Relaxed surfaces of NaRuO3 (P-31c)

Miller indices refer to the conventional cell with roughly a = 5.2 Å, c = 10.3 Å. A slab's termination, or an adsorbate's site, needn't be the most stable one. Unless it was free, the lattice is the bulk crystal's, which may come from another functional.

A (10-11) slab (12 Na, 36 O and 12 Ru atoms), relaxed in r2SCAN:
60
Lattice="5.2395 0 0 2.6198 11.3268 0 0 0 27.1455" pbc="T T F"
O 2.697 1.234 7.111
Na 4.095 3.004 7.716
O 5.034 7.071 7.693
Na 2.754 8.414 8.22
O 3.755 10.52 8.383
Ru 2.716 0.361 8.585
O 3.602 4.909 8.768
O 6.402 10.213 9.044
Ru 5.2 6.039 9.061
O 4.412 1.338 9.183
O 6.247 4.539 9.42
O 1.679 6.951 9.653
Ru 2.727 11.143 9.858
O 1.718 0.956 10.045
Ru 2.579 5.397 10.3
Na 5.43 8.712 10.457
O 4.238 6.504 10.577
Na 5.271 2.846 10.771
O 3.357 9.629 10.914
O 3.164 3.777 11.274
O 4.666 0.192 11.658
Na 2.701 1.283 12.076
O 1.899 5.689 12.115
O 6.332 8.944 12.509
Na 5.222 6.738 12.719
Ru 2.707 10.027 12.69
O 0.928 3.066 12.868
Ru 2.526 4.134 13.068
O 4.321 10.927 13.309
O 3.729 8.542 13.477
O 4.123 5.037 13.701
O 3.531 2.652 13.87
Ru 5.326 9.445 14.11
O 6.925 10.512 14.31
Ru 5.146 3.552 14.488
Na 2.631 6.841 14.46
O 1.52 4.635 14.669
Na 2.531 0.969 15.101
O 5.954 7.889 15.062
O 0.567 2.06 15.521
O 4.689 9.802 15.904
O 4.495 3.951 16.263
Na 2.582 10.734 16.407
O 3.616 7.074 16.602
Na 2.422 4.867 16.722
Ru 5.274 8.182 16.878
O 3.513 1.298 17.133
Ru 5.124 2.437 17.32
O 6.175 6.628 17.524
O 6.846 9.04 17.756
O 0.818 0.915 17.997
O 1.448 3.367 18.135
Ru 2.654 7.54 18.118
O 4.252 8.669 18.411
Ru 2.515 1.892 18.593
O 4.095 3.061 18.794
Na 5.098 5.166 18.958
O 2.818 6.508 19.486
Na 3.758 10.574 19.462
O 2.535 1.019 20.067

A (0001) slab (4 Na, 12 O and 4 Ru atoms), relaxed in r2SCAN:
20
Lattice="5.2395 0 0 -2.6198 4.5376 0 0 0 24.3085" pbc="T T F"
Na 0 3.025 7.684
O 3.651 0.244 8.495
O 1.005 1.254 8.495
O 3.203 3.04 8.495
Ru 2.62 1.513 9.523
Ru 0 0 9.591
O 1.642 0.225 10.619
O 4.224 1.309 10.619
O 1.994 3.003 10.619
Na 0 3.025 11.745
Na 2.62 1.513 12.565
O 0.626 1.534 13.691
O -1.604 3.228 13.691
O 0.978 4.312 13.691
Ru 0 0 14.719
Ru 0 3.025 14.787
O -0.583 1.497 15.815
O 1.615 3.284 15.815
O -1.031 4.294 15.815
Na 2.62 1.513 16.626

A (10-12) slab (16 Na, 48 O and 16 Ru atoms), relaxed in r2SCAN:
80
Lattice="5.2395 0 0 0 13.7864 0 0 0 28.407" pbc="T T F"
O 5.061 5.55 7.258
O 3.706 3.016 7.492
Na 2.822 6.577 7.949
O 1.082 2.515 7.958
Ru 0.004 4.037 8.072
O 5.108 11.236 8.366
O 3.742 8.723 8.647
Na 0.048 0.699 8.774
O 1.769 4.686 8.909
Ru 2.648 3.009 9.038
O 1.12 8.23 9.14
Ru 0.057 9.783 9.277
O 3.147 1.076 9.411
Na 2.883 12.26 9.377
O 4.319 3.936 9.673
Na 0.191 6.266 10.013
O 1.8 10.428 10.114
Ru 2.695 8.747 10.225
O 3.3 6.943 10.689
O 0.958 13.731 10.732
O 1.955 2.671 10.874
O 4.318 9.725 10.851
Ru 2.57 0.901 11.264
O 3.592 13.023 11.519
Na 0.029 3.518 11.714
O 1.049 5.764 12.025
O 2.004 8.495 12.044
O 4.189 1.545 12.132
Na 2.591 11.101 12.244
Ru 5.195 13.677 12.419
Ru 2.663 6.738 12.517
O 3.681 5.09 12.828
O 1.589 0.822 12.95
Na 0.066 9.377 12.859
O 0.555 11.879 12.898
Na 2.656 3.14 13.398
O 4.28 7.403 13.395
Ru 0.044 5.756 13.693
O 0.658 3.972 14.161
O 1.644 6.724 14.196
O 3.589 10.75 14.23
O 4.575 13.501 14.265
Ru 5.189 11.718 14.733
Na 2.577 0.547 15.028
O 0.953 10.071 15.031
O 3.643 2.865 15.476
O 4.677 5.594 15.528
Na 5.166 8.097 15.567
O 1.552 12.384 15.598
Ru 2.57 10.735 15.909
Ru 0.037 3.797 16.007
Na 2.641 6.372 16.181
O 1.043 2.142 16.294
O 3.229 8.979 16.382
O 4.184 11.709 16.401
Na 5.204 0.169 16.713
O 1.64 4.45 16.907
Ru 2.662 2.786 17.162
O 3.277 1.017 17.551
O 0.915 7.749 17.574
O 4.274 3.743 17.694
O 1.933 10.53 17.737
Ru 2.538 8.725 18.201
O 3.433 7.045 18.312
Na 5.042 11.206 18.413
O 0.915 13.537 18.753
O 2.085 2.611 19.015
Na 2.353 5.212 19.049
Ru 5.176 7.69 19.148
O 4.113 9.243 19.286
Ru 2.586 0.678 19.388
O 3.466 12.787 19.516
Na 5.185 2.99 19.651
O 1.491 8.75 19.779
O 0.124 6.236 20.059
Ru 5.23 13.436 20.354
O 4.153 1.172 20.466
Na 2.41 10.896 20.476
O 1.529 0.669 20.934
O 0.172 11.921 21.166

A (10-13) slab (16 Na, 48 O and 16 Ru atoms), relaxed in r2SCAN:
80
Lattice="5.2395 0 0 2.6198 17.1176 0 0 0 25.8602" pbc="T T F"
O 3.629 1.175 7.634
O 0.976 0.466 7.938
O 3.577 8.61 7.951
O 5.078 3.592 8.1
O 4.972 11.118 8.139
O 6.198 7.975 8.386
Na 2.726 15.542 8.367
Ru 5.193 1.908 8.538
Ru 5.134 9.487 8.691
Na 5.211 5.955 8.769
Na 2.728 4.044 8.997
O 5.829 15.799 8.98
Ru 2.591 0.559 9.058
Na 2.804 11.896 9.237
O 3.097 6.374 9.547
Ru 2.546 8.317 9.486
O 1.683 2.158 9.551
O 1.636 9.973 9.66
O 3.666 14.201 9.946
O 4.213 1.315 9.991
O 4.203 9.169 10.256
O 6.321 13.406 10.564
O 0.911 5.072 10.688
Ru 5.266 15.084 10.692
O 4.542 16.866 10.732
Na 5.402 11.378 11.005
O 3.561 4.232 11.342
O 1.924 7.712 11.273
Ru 2.536 5.9 11.353
Ru 2.657 13.843 11.602
Na 2.582 2.236 11.672
O 3.286 12.003 11.72
O 6.902 15.529 11.679
Na 5.294 0.511 11.819
Na 5.227 8.416 12.177
Ru 5.161 4.718 12.337
O 4.151 6.392 12.329
O 4.271 14.645 12.317
O 0.566 2.875 12.507
O 6.312 10.638 12.88
O 1.547 5.558 12.99
O 2.054 13.321 13.363
O 3.707 9.804 13.542
Ru 2.698 11.478 13.534
O 3.588 1.55 13.554
Na 2.631 7.779 13.693
Na 2.565 15.684 14.051
O 0.957 0.666 14.191
O 4.573 4.193 14.15
Na 5.277 13.959 14.198
Ru 5.202 2.352 14.269
Ru 5.322 10.295 14.518
O 4.297 11.964 14.528
O 5.934 8.484 14.598
Na 2.457 4.817 14.866
O 5.937 16.447 15.138
Ru 2.593 1.112 15.179
O 1.708 11.124 15.182
O 1.539 2.789 15.306
O 3.656 7.028 15.614
O 4.193 1.994 15.924
O 3.646 14.88 15.879
O 0.984 6.223 16.21
O 4.761 9.822 16.324
O 6.176 14.037 16.32
Ru 5.313 7.879 16.384
Na 5.056 4.3 16.633
Ru 5.267 15.636 16.813
O 2.031 0.397 16.891
Na 5.131 12.152 16.874
Na 2.647 10.242 17.102
Ru 2.725 6.708 17.179
Ru 2.666 14.288 17.332
Na 5.133 0.653 17.503
O 1.661 8.221 17.483
O 2.887 5.076 17.727
O 2.78 12.603 17.77
O 4.283 7.584 17.92
O 6.883 15.729 17.932
O 4.23 15.02 18.236

A (2-1-11) slab (20 Na, 60 O and 20 Ru atoms), relaxed in r2SCAN:
100
Lattice="9.0751 0 0 4.5376 10.7038 0 0 0 27.6907" pbc="T T F"
O 9.956 7.111 7.006
O 4.679 7.238 7.181
O 7.332 5.429 7.78
Ru 8.822 6.543 8.148
Na 3.051 3.698 8.248
Ru 5.869 6.571 8.222
O 7.348 7.835 8.214
Na 11.804 7.969 8.211
O 8.892 1.077 8.302
O 3.506 1.246 8.451
Na 6.367 9.944 8.709
O 10.047 4.908 8.752
O 4.776 4.952 8.853
O 10.713 10.125 9.183
O 6.236 1.851 9.339
Ru 7.695 0.566 9.435
Ru 4.718 0.646 9.541
Na 6.984 3.927 9.581
O 9.224 6.98 9.915
O 5.657 6.868 10.035
O 4.435 9.827 10.144
Na 9.945 2.547 10.196
O 2.847 6.693 10.177
O 8.056 9.893 10.284
Ru 10.407 5.506 10.522
Ru 4.343 5.515 10.624
O 2.798 4.242 10.768
O 8.045 1.173 11.147
Na 7.437 7.742 11.085
O 8.994 4.358 11.227
Na 10.633 8.565 11.219
O 4.479 1.195 11.3
O 5.65 4.294 11.394
O 1.686 0.996 11.583
Ru 4.718 10.466 11.915
Ru 7.727 10.551 12.039
Na 6.307 2.065 12.356
O 10.219 6.172 12.355
O 6.231 9.356 12.365
O 4.525 6.147 12.479
Na 2.994 2.885 12.64
O 12.403 9.321 12.644
O 7.374 6.159 12.782
O 9.058 9.366 12.754
Ru 8.886 4.969 13.093
Ru 5.87 4.975 13.196
O 7.39 3.794 13.532
Na 11.904 7.114 13.601
O 8.976 0.549 13.704
O 10.212 3.722 13.815
O 3.391 0.564 13.855
O 4.626 3.736 13.968
O 6.212 0.492 14.139
Na 6.235 7.875 14.07
Ru 12.269 10.014 14.475
Ru 9.253 10.021 14.578
O 9.082 5.624 14.916
O 10.765 8.831 14.889
Na 1.533 1.401 15.03
O 5.737 5.668 15.028
O 4.54 8.842 15.192
Na 7.295 2.221 15.315
O 2.834 5.634 15.306
O 7.92 8.818 15.315
Ru 10.413 4.439 15.631
Ru 4.347 4.523 15.757
O 2.841 3.289 16.087
O 12.489 10.695 16.278
O 9.123 3.09 16.37
O 9.145 10.632 16.443
O 5.557 3.112 16.525
Na 7.508 6.424 16.452
Na 10.702 7.248 16.585
O 1.728 0.043 16.901
Ru 4.721 9.474 17.047
Ru 7.732 9.483 17.148
O 10.084 5.097 17.386
Na 3.656 1.739 17.476
O 4.63 5.162 17.528
O 6.218 8.296 17.493
O 12.483 8.122 17.636
O 8.916 8.01 17.755
Na 6.618 0.359 18.091
Ru 8.885 3.64 18.13
Ru 5.908 3.72 18.236
O 7.367 2.434 18.332
O 7.427 4.864 18.488
O 4.29 10.036 18.819
O 8.092 10.084 18.918
Na 2.697 5.048 18.962
O 10.096 3.039 19.219
Na 1.476 0.588 19.424
O 4.711 3.207 19.37
Ru 12.269 8.419 19.449
Na 6.333 7.019 19.458
O 10.789 7.155 19.457
Ru 9.316 8.447 19.522
O 10.807 9.561 19.892
O 4.383 7.747 20.49
O 8.18 7.88 20.664

A (11-20) slab (16 Na, 48 O and 16 Ru atoms), relaxed in r2SCAN with the first 32 atoms held:
80
Lattice="9.0751 0 0 0 10.3782 0 0 0 24.7023" pbc="T T F"
O 1.52 3.659 10.432
O 7.556 8.848 10.432
Na 6.05 0.445 11.041
Ru 0 2.595 11.041
Ru 3.025 2.595 11.041
Na 6.05 4.744 11.041
Na 3.025 5.634 11.041
Ru 0 7.784 11.041
Ru 6.05 7.784 11.041
Na 3.025 9.933 11.041
O 1.52 1.53 11.65
O 7.556 6.719 11.65
O 4.305 1.53 12.041
O 4.77 6.719 12.041
O 7.788 1.53 12.053
O 1.287 6.719 12.053
O 3.25 3.659 12.65
O 5.825 8.848 12.65
O 8.843 3.659 12.662
O 0.232 8.848 12.662
O 6.057 3.659 13.052
O 3.018 8.848 13.052
Na 1.513 0.445 13.661
Ru 4.538 2.595 13.661
Ru 7.563 2.595 13.661
Na 1.513 4.744 13.661
Na 7.563 5.634 13.661
Ru 1.513 7.784 13.661
Ru 4.538 7.784 13.661
Na 7.563 9.933 13.661
O 6.057 1.53 14.27
O 3.018 6.719 14.27
O 3.361 2.962 7.291
O 8.705 3.595 7.29
O 5.715 8.154 7.292
O 0.37 8.783 7.289
Na 1.839 0.971 8.093
O 6.031 4.12 8.082
Na 7.235 6.16 8.093
O 3.043 9.31 8.082
O 6.158 1.693 8.334
O 2.918 6.883 8.334
Ru 7.583 2.956 8.444
Na 1.451 4.778 8.375
Ru 1.492 8.145 8.444
Na 7.622 9.966 8.373
Ru 4.617 2.867 8.451
Ru 4.459 8.058 8.451
O 8.838 1.631 9.353
O 0.238 6.82 9.353
O 3.45 1.54 9.538
O 5.624 6.73 9.538
O 4.265 3.799 10.048
O 4.811 8.988 10.049
O 7.792 3.747 10.093
O 1.283 8.937 10.093
O 3.254 1.442 14.61
O 5.821 6.631 14.61
O 8.802 1.391 14.654
O 0.273 6.579 14.654
O 7.988 3.649 15.164
O 1.087 8.837 15.164
O 4.3 3.558 15.349
O 4.775 8.747 15.349
Na 5.988 0.411 16.327
Ru 3.046 2.233 16.258
Ru 0.079 2.322 16.251
Na 3.084 5.601 16.329
Ru 6.03 7.422 16.258
Ru 8.996 7.51 16.251
O 1.62 3.496 16.368
O 7.456 8.684 16.368
O 1.494 1.069 16.62
Na 6.377 4.218 16.609
O 7.581 6.257 16.62
Na 2.697 9.407 16.61
O 4.167 1.594 17.413
O 7.899 2.227 17.412
O 4.907 6.784 17.413
O 1.178 7.414 17.41
